Relaxed structures: C2/c Y2SiO5(11-1) on Pnma BaSi2O5(100)

1 cell of Y2SiO5(11-1) on 2 of BaSi2O5(100), with [1-10] along [010]; the film is strained by −3.3% and −4.4% in the plane and +3.4% along its normal. The learned potential PET-MAD placed the film on the substrate, for up to three pairs of terminations. DFT then relaxed up to 6 Å on each side of the interface, with the rest of the substrate held and the rest of the film rigid, and the same atoms of each slab alone.

The interface (12 Ba, 140 O, 40 Si and 32 Y atoms), relaxed in r2SCAN+rVV10:
224
Lattice="0 7.658 0 -9.1613 0 0 0 0 56" pbc="T T F"
Ba -5.899 1.917 6.73
Ba -1.319 1.917 6.73
O -7.978 0.407 7.075
O -3.397 0.407 7.075
O -7.977 3.424 7.078
O -3.396 3.424 7.078
O -8.957 5.745 8.05
O -4.376 5.745 8.05
Si -8.508 4.213 8.333
Si -3.928 4.213 8.333
Si -8.508 7.277 8.332
Si -3.927 7.277 8.332
O -5.281 0.405 8.86
O -0.7 0.405 8.86
O -5.284 3.428 8.859
O -0.703 3.428 8.859
O -7.573 4.273 9.684
O -2.992 4.273 9.684
O -7.569 7.214 9.68
O -2.988 7.214 9.68
Si -6.241 0.359 10.184
Si -1.66 0.359 10.184
Si -6.242 3.472 10.184
Si -1.661 3.472 10.184
O -6.683 1.915 10.463
O -2.103 1.915 10.463
O -5.664 4.107 11.504
O -1.083 4.107 11.504
O -5.664 7.38 11.504
O -1.083 7.38 11.504
Ba -8.165 5.743 12.074
Ba -3.584 5.743 12.074
Ba -5.577 1.914 13.249
Ba -0.996 1.914 13.249
O -8.078 0.278 13.82
O -3.498 0.278 13.82
O -8.078 3.551 13.82
O -3.498 3.551 13.82
O -7.013 5.743 14.841
O -2.433 5.743 14.841
Si -7.493 4.201 15.135
Si -2.912 4.201 15.135
Si -7.493 7.286 15.135
Si -2.912 7.286 15.135
O -6.171 0.453 15.631
O -1.591 0.453 15.631
O -6.171 3.376 15.631
O -1.591 3.376 15.631
O -8.462 4.282 16.451
O -3.881 4.282 16.451
O -8.462 7.205 16.451
O -3.881 7.205 16.451
Si -5.202 0.372 16.948
Si -0.622 0.372 16.948
Si -5.202 3.457 16.948
Si -0.622 3.457 16.948
O -4.723 1.914 17.241
O -0.142 1.914 17.241
O -5.788 4.107 18.263
O -1.207 4.107 18.263
O -5.788 7.38 18.263
O -1.207 7.38 18.263
Ba -7.867 5.743 18.833
Ba -3.287 5.743 18.833
Ba -5.875 1.914 20.009
Ba -1.294 1.914 20.009
O -7.997 0.267 20.418
O -3.427 3.532 20.425
O -3.558 0.301 20.476
O -7.945 3.17 21.199
O -4.422 5.691 21.571
O -8.285 5.681 21.707
Si -3.748 4.201 21.822
Si -8.473 7.301 21.786
Si -4.103 7.288 21.796
O -0.9 7.61 22.001
O -5.504 0.343 22.263
Si -8.069 4.199 22.387
O -4.737 3.243 22.694
O -2.456 4.508 22.756
O -3.195 7.451 23.132
O -7.832 0.148 23.209
O -1.791 2.001 23.223
Si -1.683 0.387 23.381
O -0.093 3.964 23.487
O -6.842 4.402 23.478
Si -6.304 0.447 23.678
Si -1.629 3.52 23.78
Si -5.649 3.433 24.051
O -6.245 1.931 24.35
O -1.181 7.38 24.713
O -5.87 7.126 24.858
O -2.087 3.814 25.254
O -4.943 3.975 25.36
Ba -8.39 5.902 25.381
Ba -3.378 6.12 25.419
O -3.521 0.912 26.594
O -8.3 3.861 26.843
Y -5.632 0.675 26.866
Y -3.385 3.184 27.136
O -1.198 2.128 27.399
O -7.088 6.725 27.509
Si -0.454 3.508 27.733
O -1.632 4.632 27.824
O -5.528 2.475 27.901
O -4.533 5.001 28.297
Y -2.179 0.486 28.37
Y -6.706 4.196 28.375
O -0.291 7.102 28.666
O -4.672 7.562 28.766
Si -7.863 7.127 28.885
O -8.95 3.492 29.249
O -3.233 2.253 29.354
Si -4.207 6.134 29.406
O -7.344 0.83 29.569
O -2.66 6.418 29.748
O -7.619 5.855 29.878
Y -5.286 1.518 30.218
Y -0.779 5.348 30.232
O -6.413 3.345 30.44
Si -2.579 2.446 30.836
O -1.265 1.495 30.915
O -4.89 6.003 30.875
Y -8.35 2.292 31.045
O -2.337 3.98 31.177
Y -6.687 5.091 31.747
O -3.646 1.74 31.849
O -8.691 4.223 31.984
O -1.297 6.331 32.236
O -6.261 1.151 32.376
Y -3.339 5.503 32.51
Y -1.588 0.642 33.106
O -7.578 6.616 33.094
O -8.686 1.409 33.157
O -5.132 4.36 33.207
Si -7.362 0.516 33.388
O -3.486 7.278 33.751
Y -0.044 5.247 33.89
Y -4.632 1.438 33.986
O -2.556 2.205 34.364
O -2.41 4.81 34.455
O -7.287 4.389 34.672
Si -5.688 4.453 34.732
O -6.793 0.759 34.906
O -0.916 7.124 35.059
Si -2.02 3.429 35.234
O -0.422 3.497 35.294
O -5.3 3.072 35.511
O -5.149 5.678 35.599
Y -3.076 6.446 35.977
Y -7.665 2.634 36.074
O -4.223 0.607 36.21
Si -0.347 7.368 36.576
O -2.578 3.52 36.758
O -8.184 6.477 36.809
O -0.134 1.268 36.868
Y -6.12 7.239 36.857
Y -4.37 2.378 37.456
O -1.446 6.733 37.59
O -6.411 1.549 37.73
O -8.169 3.581 38.016
O -3.971 6.059 38.156
Y -1.049 2.754 38.29
O -5.289 3.867 38.874
Y -8.46 5.55 38.885
O -6.397 6.318 38.937
O -2.843 1.611 38.987
Si -5.073 5.424 39.168
O -1.197 4.528 39.531
Y -6.916 2.497 39.67
Y -2.343 6.346 39.766
O -0.267 7.114 40.144
O -0.12 2.061 40.235
O -4.997 1.639 40.452
Si -3.398 1.704 40.512
O -4.503 5.667 40.686
O -7.788 4.374 40.839
Si -8.892 0.68 41.014
O -7.294 0.747 41.074
O -3.01 0.323 41.291
O -2.86 2.928 41.379
Y -0.787 3.697 41.756
Y -5.376 7.543 41.854
O -1.934 5.516 41.99
Si -7.219 4.619 42.356
O -0.288 0.77 42.538
O -5.894 3.727 42.589
Y -3.831 4.49 42.637
O -7.006 6.176 42.648
Y -2.081 7.286 43.236
O -8.318 3.983 43.37
O -4.122 6.457 43.51
O -5.89 0.891 43.777
O -1.756 3.365 43.876
Y -7.897 0.03 44.042
O -2.994 1.121 44.679
Y -6.22 2.826 44.729
O -4.16 3.575 44.724
O -0.518 6.598 44.813
Si -2.831 2.692 44.9
O -8.181 1.793 45.337
Y -0.11 3.656 45.453
Y -4.628 7.397 45.536
O -6.948 6.918 45.903
O -2.745 6.326 46.038
O -7.258 4.298 46.197
Si -1.185 6.607 46.298
O -2.192 3.009 46.378
O -5.581 1.623 46.521
Si -6.715 5.642 46.916
O -0.754 5.204 47.025
O -5.116 5.617 47.038
O -0.81 0.16 47.293
Y -7.743 0.877 47.452
Y -3.204 4.781 47.649
O -3.75 0.494 47.974
O -9.003 2.566 48.047
Si -4.956 1.605 48.07
Y -2.005 1.888 48.269
O -7.506 6.051 48.27
O -4.125 2.961 48.375
Y -8.998 4.47 48.849
O -6.25 1.318 48.96
O -1.845 4.032 49.251

The strained slab of C2/c Y2SiO5(11-1) alone (80 O, 16 Si and 32 Y atoms), relaxed in r2SCAN+rVV10:
128
Lattice="0 7.658 0 -9.1613 0 0 0 0 35.84" pbc="T T F"
O -3.597 1.113 6.556
O -8.336 3.838 6.83
Y -5.608 0.682 6.95
O -1.296 2.185 7.414
Y -3.421 3.256 7.518
O -7.063 6.735 7.531
O -5.589 2.59 7.744
Si -0.474 3.549 7.714
O -1.685 4.654 7.801
Y -2.22 0.363 8.141
Y -6.842 4.274 8.348
O -4.61 4.987 8.506
O -0.304 7.181 8.744
O -4.665 7.605 8.768
Si -7.866 7.16 8.875
O -9.007 3.539 9.264
O -3.242 2.143 9.414
Si -4.236 6.201 9.497
O -7.322 0.861 9.569
O -2.674 6.479 9.759
O -7.636 5.897 9.905
Y -5.31 1.484 10.342
Y -0.79 5.41 10.267
O -6.405 3.353 10.452
Si -2.591 2.454 10.889
O -4.909 6.205 10.98
O -1.259 1.569 11.055
Y -8.365 2.322 11.059
O -2.419 4.024 11.115
Y -6.686 5.11 11.759
O -3.664 1.785 11.917
O -8.694 4.252 12.01
O -1.298 6.346 12.283
O -6.261 1.166 12.423
Y -3.339 5.519 12.557
O -7.579 6.631 13.141
Y -1.589 0.657 13.153
O -8.687 1.425 13.204
O -5.133 4.375 13.254
Si -7.363 0.531 13.435
O -3.487 7.293 13.798
Y -0.045 5.262 13.937
Y -4.633 1.453 14.034
O -2.557 2.221 14.411
O -2.41 4.825 14.502
O -7.287 4.404 14.719
Si -5.689 4.469 14.779
O -6.793 0.774 14.953
O -0.917 7.139 15.105
Si -2.021 3.444 15.281
O -0.423 3.512 15.341
O -5.3 3.087 15.558
O -5.15 5.693 15.646
Y -3.077 6.461 16.023
Y -7.666 2.65 16.121
O -4.224 0.622 16.257
Si -0.348 7.383 16.623
O -2.578 3.535 16.805
O -0.135 1.283 16.915
O -8.184 6.492 16.856
Y -6.121 7.254 16.904
Y -4.371 2.393 17.503
O -1.446 6.748 17.637
O -6.412 1.564 17.777
O -8.169 3.596 18.063
O -3.972 6.074 18.203
Y -1.05 2.769 18.337
O -5.289 3.882 18.921
Y -8.461 5.566 18.933
O -2.843 1.626 19.034
O -6.398 6.333 18.984
Si -5.073 5.439 19.215
O -1.197 4.543 19.578
Y -6.917 2.513 19.717
Y -2.343 6.362 19.814
O -0.267 7.129 20.191
O -0.121 2.076 20.282
O -4.998 1.654 20.499
Si -3.399 1.719 20.559
O -4.504 5.682 20.733
O -7.789 4.389 20.886
Si -8.893 0.695 21.061
O -7.295 0.762 21.121
O -3.011 0.338 21.338
O -2.861 2.943 21.426
Y -0.787 3.712 21.803
Y -5.377 7.558 21.901
O -1.935 5.531 22.037
Si -7.22 4.634 22.403
O -0.289 0.785 22.585
O -5.895 3.743 22.636
Y -3.832 4.505 22.684
O -7.006 6.192 22.695
Y -2.082 7.301 23.283
O -8.318 3.998 23.417
O -4.122 6.472 23.557
O -5.891 0.906 23.825
O -1.757 3.38 23.923
Y -7.898 0.045 24.089
O -2.994 1.136 24.726
Y -6.22 2.841 24.776
O -4.16 3.59 24.771
Si -2.831 2.707 24.947
O -0.519 6.613 24.86
O -8.182 1.809 25.384
Y -0.11 3.672 25.5
Y -4.628 7.412 25.583
O -6.949 6.933 25.95
O -2.746 6.341 26.085
O -7.258 4.313 26.244
Si -1.186 6.622 26.345
O -2.192 3.024 26.425
O -5.581 1.638 26.568
Si -6.716 5.657 26.962
O -0.754 5.219 27.072
O -5.117 5.633 27.085
O -0.811 0.175 27.34
Y -7.743 0.892 27.499
Y -3.204 4.796 27.696
O -3.751 0.509 28.021
Si -4.956 1.62 28.117
O -9.003 2.582 28.094
Y -2.006 1.903 28.316
O -7.507 6.066 28.317
O -4.126 2.976 28.422
Y -8.998 4.485 28.896
O -6.251 1.333 29.007
O -1.845 4.047 29.298
